Relaxed surfaces of BiCuP2Te6 (R-3)

Miller indices refer to the conventional cell with roughly a = 7.0 Å, c = 43.3 Å. A slab's termination, or an adsorbate's site, needn't be the most stable one. Unless it was free, the lattice is the bulk crystal's, which may come from another functional.

A (0001) slab with H added as an adsorbate (2 Bi, 2 Cu, 1 H, 4 P and 12 Te atoms), relaxed in r2SCAN with the first 10 atoms held:
21
Lattice="7.09 0 0 -3.545 6.1401 0 0 0 25.2271" pbc="T T F"
Te 1.211 2.419 5.821
Te -2.056 3.882 5.821
Te 0.845 5.98 5.821
P 3.545 2.047 6.429
Bi 0 0 7.385
P 3.545 2.047 8.711
Cu 0 4.093 9.063
Te 2.307 0.086 9.592
Te 5.862 1.956 9.592
Te 2.465 4.099 9.592
Te 1.261 6.088 13.082
Te 1.07 2.037 13.224
Te -2.307 4.194 13.193
Cu 3.552 2.046 13.619
P 0.04 4.136 14.059
Bi 3.489 6.009 15.41
H 4.698 2.246 15.905
P -0.101 4.02 16.302
Te 2.593 0.058 17.013
Te 2.206 3.753 17.058
Te 5.414 1.726 17.324

A (0001) slab with H added as an adsorbate (2 Bi, 2 Cu, 1 H, 4 P and 12 Te atoms, net moment 0.8 μB), relaxed in r2SCAN with the first 10 atoms held:
21
Lattice="7.09 0 0 -3.545 6.1401 0 0 0 25.2271" pbc="T T F"
Te 1.211 2.419 5.821
Te -2.056 3.882 5.821
Te 0.845 5.98 5.821
P 3.545 2.047 6.429
Bi 0 0 7.385
P 3.545 2.047 8.711
Cu 0 4.093 9.063
Te 2.307 0.086 9.592
Te 5.862 1.956 9.592
Te 2.465 4.099 9.592
Te 1.321 6.047 13.023
Te 1.118 2.067 13.106
Te 4.708 4.079 13.239
P 0.014 4.115 13.844
Cu 3.56 1.891 13.984
P 0.146 4.489 16.093
Te 3.13 0.801 16.367
Bi 0.066 0.587 16.514
Te 2.432 3.948 16.886
Te -1.355 3.211 17.504
H 0.414 0.382 18.28

A (0001) slab (2 Bi, 2 Cu, 4 P and 12 Te atoms), relaxed in r2SCAN with the first 10 atoms held:
20
Lattice="7.09 0 0 -3.545 6.1401 0 0 0 25.2271" pbc="T T F"
Te 1.211 2.419 5.821
Te -2.056 3.882 5.821
Te 0.845 5.98 5.821
P 3.545 2.047 6.429
Bi 0 0 7.385
P 3.545 2.047 8.711
Cu 0 4.093 9.063
Te 2.307 0.086 9.592
Te 5.862 1.956 9.592
Te 2.465 4.099 9.592
Te 1.095 2.047 13.116
Te -2.308 4.169 13.117
Te 1.233 6.056 13.115
Cu 3.551 2.043 13.692
P 0.007 4.091 13.993
Bi -3.538 6.138 15.316
P 0.004 4.089 16.273
Te 2.706 0.156 16.884
Te 5.606 2.252 16.883
Te 2.339 3.72 16.884
